Relaxed structures: P4/nmm PrOBr(001) on Fm-3m MgO(100)

1 cell of PrOBr(001) on 2 of MgO(100), with [010] along [001]; the film is strained by +2.0% and +2.0% in the plane and −2.7% along its normal. The learned potential PET-MAD placed the film on the substrate, for up to three pairs of terminations. DFT then relaxed up to 6 Å on each side of the interface, with the rest of the substrate held and the rest of the film rigid, and the same atoms of each slab alone.

The interface (6 Br, 18 Mg, 24 O and 6 Pr atoms), relaxed in r2SCAN+rVV10:
54
Lattice="2.9591 2.9591 0 -2.9591 2.9591 0 0 0 53.76" pbc="T T F"
O 1.477 1.479 7.034
Mg -0.003 2.959 7.05
Mg 2.956 2.959 7.05
O 1.477 4.438 7.034
Mg 1.477 1.479 9.138
Mg 1.477 4.439 9.138
O -0.003 2.958 9.157
O 2.956 2.959 9.157
O 1.478 1.479 11.25
Mg -0.002 2.959 11.232
Mg 2.957 2.959 11.232
O 1.478 4.438 11.25
O 0 0 13.332
Mg -1.48 1.48 13.332
Mg 1.48 1.48 13.332
O 0 2.959 13.332
Mg 0 0 15.425
O -1.48 1.48 15.425
O 1.48 1.48 15.425
Mg 0 2.959 15.425
O 0 0 17.517
Mg -1.48 1.48 17.517
Mg 1.48 1.48 17.517
O 0 2.959 17.517
Mg 0 0 19.616
O -1.479 1.48 19.619
O 1.48 1.48 19.619
Mg 0 2.959 19.619
O 0 0 21.713
Mg -1.479 1.48 21.723
Mg 1.48 1.48 21.723
O 0 2.959 21.72
Mg 0.001 0 23.777
O -1.479 1.48 23.844
O 1.48 1.48 23.844
Mg 0 2.959 23.831
Br -0.002 2.952 26.903
Pr -0.003 5.911 28.451
O -1.482 4.431 29.597
O 1.477 4.431 29.597
Pr -0.003 2.952 30.746
Br -0.003 5.91 32.207
Br -0.003 2.952 34.151
Pr -0.004 5.912 35.617
O -1.485 4.433 36.761
O 1.475 4.431 36.764
Pr -0.003 2.954 37.909
Br -0.003 5.91 39.374
Br -0.003 2.952 41.318
Pr 2.954 2.955 42.799
O -1.481 4.434 43.979
O 1.481 4.431 43.981
Pr -0.002 2.952 45.156
Br -0.002 5.908 46.732

The strained slab of P4/nmm PrOBr(001) alone (6 Br, 6 O and 6 Pr atoms), relaxed in r2SCAN+rVV10:
18
Lattice="2.9591 2.9591 0 -2.9591 2.9591 0 0 0 33.6" pbc="T T F"
Br -0.001 2.951 6.909
Pr -0.001 5.912 8.483
O -1.48 4.432 9.629
O 1.479 4.432 9.629
Pr -0.001 2.953 10.778
Br -0.001 5.911 12.245
Br -0.001 2.952 14.189
Pr -0.002 5.912 15.655
O -1.483 4.433 16.799
O 1.477 4.432 16.802
Pr -0.002 2.955 17.947
Br -0.001 5.911 19.412
Br -0.001 2.952 21.356
Pr 2.956 2.956 22.837
O -1.479 4.434 24.017
O 1.483 4.432 24.019
Pr 0 2.953 25.193
Br -0.001 5.909 26.77
